Relaxed surfaces of CaNiGe3 (I4mm)

Miller indices refer to the conventional cell with roughly a = 4.2 Å, c = 9.9 Å. A slab's termination, or an adsorbate's site, needn't be the most stable one. Unless it was free, the lattice is the bulk crystal's, which may come from another functional.

A (112) slab (4 Ca, 12 Ge and 4 Ni atoms), relaxed in RPBE with the first 10 atoms held:
20
Lattice="5.9156 0 0 0 6.1677 0 0 0 24.1383" pbc="T T F"
Ge 2.022 3.084 10.142
Ca 2.723 0 10.57
Ge 5.707 1.542 10.586
Ge 5.707 4.626 10.586
Ni 4.024 3.084 11.365
Ge 0.414 0 12.773
Ge 4.099 1.542 13.218
Ca 1.116 3.084 13.202
Ge 4.099 4.626 13.218
Ni 2.417 0 13.997
Ge 3.463 0 7.528
Ge 1.38 1.537 7.905
Ge 1.38 4.631 7.905
Ca 4.338 3.084 8.088
Ni 5.538 0 8.696
Ca 5.486 0 15.699
Ge 4.567 3.084 15.668
Ge 2.506 1.467 15.903
Ge 2.506 4.7 15.903
Ni 0.874 3.084 16.203

A (112) slab (4 Ca, 12 Ge and 4 Ni atoms), relaxed in RPBE with the first 10 atoms held:
20
Lattice="5.9156 0 0 0 6.1677 0 0 0 24.1383" pbc="T T F"
Ge 3.463 0 6.278
Ge 1.38 1.537 6.655
Ge 1.38 4.631 6.655
Ca 4.338 3.084 6.838
Ni 5.538 0 7.446
Ge 2.022 3.084 8.892
Ca 2.723 0 9.32
Ge 5.707 1.542 9.336
Ge 5.707 4.626 9.336
Ni 4.024 3.084 10.115
Ge 0.413 0 11.502
Ge 4.109 1.577 11.998
Ca 1.119 3.084 12.017
Ge 4.109 4.59 11.998
Ni 2.46 0 12.631
Ca 5.5 0 14.43
Ge 4.581 3.084 14.47
Ge 2.515 1.423 14.62
Ge 2.515 4.745 14.62
Ni 0.913 3.084 14.94

A (112) slab (4 Ca, 12 Ge and 4 Ni atoms), relaxed in RPBE with the first 10 atoms held:
20
Lattice="5.9156 0 0 0 6.1677 0 0 0 24.1383" pbc="T T F"
Ni 0.874 3.084 6.685
Ge 2.506 1.467 6.985
Ge 2.506 4.7 6.985
Ca 5.486 0 7.189
Ge 4.567 3.084 7.221
Ni 2.417 0 8.892
Ge 4.099 1.542 9.671
Ca 1.116 3.084 9.687
Ge 4.099 4.626 9.671
Ge 0.414 0 10.115
Ni 4.023 3.084 11.534
Ca 2.704 0 12.239
Ge 5.703 1.525 12.318
Ge 5.703 4.643 12.318
Ge 2.014 3.084 12.813
Ni 5.535 0 14.203
Ca 4.353 3.084 14.816
Ge 1.375 1.529 15.004
Ge 1.375 4.638 15.004
Ge 3.453 0 15.333

A (112) slab with C added as an adsorbate (1 C, 8 Ca, 24 Ge and 8 Ni atoms), relaxed in RPBE with the first 20 atoms held:
41
Lattice="5.9156 6.1677 0 -5.9156 6.1677 0 0 0 24.1383" pbc="T T F"
Ni 0.874 3.084 6.685
Ni 0.874 9.252 6.685
Ge -3.41 4.7 6.985
Ge 2.506 4.7 6.985
Ge -3.41 7.635 6.985
Ge 2.506 7.635 6.985
Ge -1.348 3.084 7.221
Ca -0.429 6.168 7.189
Ca 5.486 6.168 7.189
Ge -1.348 9.252 7.221
Ni -3.499 6.168 8.892
Ni 2.417 6.168 8.892
Ca 1.116 3.084 9.687
Ge -1.816 4.626 9.671
Ge 4.099 4.626 9.671
Ge -1.816 7.71 9.671
Ge 4.099 7.71 9.671
Ca 1.116 9.252 9.687
Ge -5.501 6.168 10.115
Ge 0.414 6.168 10.115
Ni -1.834 9.252 11.523
Ni -1.955 3.084 11.56
Ge -0.209 1.583 12.326
Ge -0.208 4.584 12.327
Ca 2.72 6.132 12.258
Ca -3.195 6.205 12.258
Ge -0.214 7.576 12.281
Ge -0.214 10.928 12.28
Ge 2.071 3.083 12.728
Ge 1.882 9.253 12.767
Ni -0.321 6.079 14.225
Ni 5.591 6.256 14.225
Ca -1.182 9.253 14.738
Ca -1.67 3.085 14.843
C 1.724 9.254 14.777
Ge 1.393 1.732 14.978
Ge 1.399 4.435 14.978
Ge -4.479 4.974 15.247
Ge 1.436 7.365 15.248
Ge 3.521 5.972 15.397
Ge -2.393 6.366 15.394

A (112) slab with C added as an adsorbate (1 C, 8 Ca, 24 Ge and 8 Ni atoms), relaxed in RPBE with the first 20 atoms held:
41
Lattice="5.9156 6.1677 0 -5.9156 6.1677 0 0 0 24.1383" pbc="T T F"
Ni 0.874 3.084 6.685
Ni 0.874 9.252 6.685
Ge -3.41 4.7 6.985
Ge 2.506 4.7 6.985
Ge -3.41 7.635 6.985
Ge 2.506 7.635 6.985
Ge -1.348 3.084 7.221
Ca -0.429 6.168 7.189
Ca 5.486 6.168 7.189
Ge -1.348 9.252 7.221
Ni -3.499 6.168 8.892
Ni 2.417 6.168 8.892
Ca 1.116 3.084 9.687
Ge -1.816 4.626 9.671
Ge 4.099 4.626 9.671
Ge -1.816 7.71 9.671
Ge 4.099 7.71 9.671
Ca 1.116 9.252 9.687
Ge -5.501 6.168 10.115
Ge 0.414 6.168 10.115
Ni -1.881 3.069 11.523
Ni -1.903 9.244 11.534
Ca 2.722 6.207 12.229
Ge -0.186 1.517 12.323
Ge -0.23 4.639 12.285
Ge -0.189 7.708 12.29
Ge -0.211 10.799 12.319
Ca -3.177 6.273 12.497
Ge 1.972 3.176 12.729
Ge 2 9.292 12.722
Ni -0.252 6.141 14.133
Ni 5.51 6.133 14.214
Ca -1.625 3.011 14.767
Ca -1.58 9.321 14.859
Ge 1.357 10.629 14.937
Ge 1.323 4.555 14.973
Ge 1.315 7.768 15.018
Ge 1.121 1.699 15.086
Ge 3.376 6.178 15.342
C -2.974 7.435 15.364
Ge -2.193 5.785 15.671

A (112) slab with C added as an adsorbate (1 C, 8 Ca, 24 Ge and 8 Ni atoms), relaxed in RPBE with the first 20 atoms held:
41
Lattice="5.9156 6.1677 0 -5.9156 6.1677 0 0 0 24.1383" pbc="T T F"
Ge -2.453 6.168 6.278
Ge 3.463 6.168 6.278
Ge 1.38 1.537 6.655
Ge 1.38 4.631 6.655
Ge 1.38 7.705 6.655
Ge 1.38 10.799 6.655
Ca -1.577 3.084 6.838
Ca -1.577 9.252 6.838
Ni -0.377 6.168 7.446
Ni 5.538 6.168 7.446
Ge 2.022 3.084 8.892
Ge 2.022 9.252 8.892
Ge -0.209 1.542 9.336
Ge -0.209 4.626 9.336
Ca -3.192 6.168 9.32
Ca 2.723 6.168 9.32
Ge -0.209 7.71 9.336
Ge -0.209 10.794 9.336
Ni -1.891 3.084 10.115
Ni -1.891 9.252 10.115
Ge 0.379 6.149 11.453
Ge -5.503 6.238 11.5
Ge 4.079 4.801 11.788
Ca 1.083 9.249 11.882
Ca 1.093 3.153 12.012
Ge -1.865 4.584 12.034
Ge 4.086 7.768 12.026
Ge -1.815 7.712 12.06
Ni 2.378 6.225 12.636
Ni -3.513 6.163 12.755
C -1.236 8.269 14.092
Ge -1.372 10.21 14.197
Ca -0.139 0.404 14.536
Ge -1.35 3.127 14.501
Ge -3.559 4.493 14.548
Ca -0.464 6.023 14.454
Ge -3.205 7.806 14.567
Ge 2.491 7.608 14.655
Ni 0.587 8.999 14.669
Ge 2.328 5.001 14.877
Ni 0.937 3.145 14.97

A (112) slab with C added as an adsorbate (1 C, 8 Ca, 24 Ge and 8 Ni atoms), relaxed in RPBE with the first 20 atoms held:
41
Lattice="5.9156 6.1677 0 -5.9156 6.1677 0 0 0 24.1383" pbc="T T F"
Ge -2.453 6.168 6.278
Ge 3.463 6.168 6.278
Ge 1.38 1.537 6.655
Ge 1.38 4.631 6.655
Ge 1.38 7.705 6.655
Ge 1.38 10.799 6.655
Ca -1.577 3.084 6.838
Ca -1.577 9.252 6.838
Ni -0.377 6.168 7.446
Ni 5.538 6.168 7.446
Ge 2.022 3.084 8.892
Ge 2.022 9.252 8.892
Ge -0.209 1.542 9.336
Ge -0.209 4.626 9.336
Ca -3.192 6.168 9.32
Ca 2.723 6.168 9.32
Ge -0.209 7.71 9.336
Ge -0.209 10.794 9.336
Ni -1.891 3.084 10.115
Ni -1.891 9.252 10.115
Ge -5.521 6.189 11.493
Ge 0.436 6.171 11.48
Ca 1.1 9.24 11.883
Ca 1.166 3.079 12.036
Ge -1.758 4.581 12.01
Ge 4.108 4.618 11.988
Ge -1.828 7.726 12.049
Ge 4.096 7.795 12.013
Ni 2.463 6.216 12.664
Ni -3.526 6.035 12.857
C -4.32 4.717 13.868
Ge -1.22 3.147 14.339
Ca -0.284 6.227 14.433
Ge -1.299 9.252 14.431
Ca 5.481 6.235 14.456
Ge 2.568 7.719 14.635
Ge 2.589 4.814 14.656
Ge -3.339 7.625 14.787
Ni 0.998 9.488 14.788
Ni 0.999 3.141 14.954
Ge -3.04 5.003 15.424

A (112) slab (8 Ca, 24 Ge and 8 Ni atoms), relaxed in RPBE with the first 20 atoms held:
40
Lattice="5.9156 6.1677 0 -5.9156 6.1677 0 0 0 24.1383" pbc="T T F"
Ni 0.874 3.084 6.685
Ni 0.874 9.252 6.685
Ge -3.41 4.7 6.985
Ge 2.506 4.7 6.985
Ge -3.41 7.635 6.985
Ge 2.506 7.635 6.985
Ge -1.348 3.084 7.221
Ca -0.429 6.168 7.189
Ca 5.486 6.168 7.189
Ge -1.348 9.252 7.221
Ni -3.499 6.168 8.892
Ni 2.417 6.168 8.892
Ca 1.116 3.084 9.687
Ge -1.816 4.626 9.671
Ge 4.099 4.626 9.671
Ge -1.816 7.71 9.671
Ge 4.099 7.71 9.671
Ca 1.116 9.252 9.687
Ge -5.501 6.168 10.115
Ge 0.414 6.168 10.115
Ni -1.882 3.084 11.535
Ni -1.883 9.252 11.536
Ca -3.202 6.167 12.236
Ca 2.714 6.169 12.236
Ge -0.199 1.528 12.322
Ge -0.199 4.64 12.322
Ge -0.195 7.698 12.323
Ge -0.195 10.806 12.323
Ge 2.017 3.084 12.808
Ge 2.019 9.252 12.809
Ni -0.373 6.168 14.21
Ni 5.543 6.167 14.21
Ca -1.564 3.084 14.805
Ca -1.565 9.252 14.805
Ge 1.383 1.521 15.014
Ge 1.383 4.647 15.014
Ge 1.387 7.688 15.019
Ge 1.386 10.815 15.019
Ge -2.454 6.17 15.333
Ge 3.461 6.166 15.333
